Relaxed crystal structures

Rb2SeCl4 (I4/mmm), relaxed in r2SCAN:
{"group": "I4/mmm", "cell": {"a": 7.324, "c": 8.725}, "sites": [["Rb", "4d", 0, 0.5, 0.25], ["Se", "2a", 0, 0, 0], ["Cl", "8h", 0.2379, 0.2379, 0]]}

LaSb3S6 (P21/m), relaxed in r2SCAN:
{"group": "P2_1/m", "cell": {"a": 11.647, "b": 3.912, "c": 11.87, "beta": 101.01}, "sites": [["La", "2e", 0.1853, 0.25, 0.0261], ["Sb", "2e", 0.3345, 0.25, 0.4199], ["Sb", "2e", 0.59, 0.25, 0.1589], ["Sb", "2e", 0.9672, 0.25, 0.7045], ["S", "2e", 0.1229, 0.25, 0.4418], ["S", "2e", 0.2681, 0.25, 0.793], ["S", "2e", 0.6208, 0.25, 0.4419], ["S", "2e", 0.619, 0.25, 0.9595], ["S", "2e", 0.7863, 0.25, 0.7801], ["S", "2e", 0.9622, 0.25, 0.1176]]}

In2TeS4 (P42/mcm), relaxed in r2SCAN:
{"group": "P4_2/mcm", "cell": {"a": 5.54, "c": 13.022}, "sites": [["In", "4e", 0, 0.5, 0.25], ["Te", "2a", 0, 0, 0], ["S", "8o", 0.2635, 0.2635, 0.134]]}

In2S5 (P21/c), relaxed in r2SCAN:
{"group": "P2_1/c", "cell": {"a": 5.203, "b": 11.563, "c": 13.281, "beta": 92.24}, "sites": [["In", "4e", -0.0784, 0.5129, 0.2501], ["In", "4e", 0.4954, 0.764, 0.2024], ["S", "4e", 0.0093, 0.7597, 0.4229], ["S", "4e", 0.2386, 0.6542, 0.3365], ["S", "4e", 0.7775, 0.8718, 0.337], ["S", "4e", 0.3178, 0.1065, 0.3866], ["S", "4e", 0.7184, 0.4177, 0.3882]]}

Rb2SeCl4 (P4/mmm), relaxed in r2SCAN:
{"group": "P4/mmm", "cell": {"a": 7.308, "c": 4.387}, "sites": [["Rb", "2e", 0, 0.5, 0.5], ["Se", "1a", 0, 0, 0], ["Cl", "4j", 0.2384, 0.2384, 0]]}
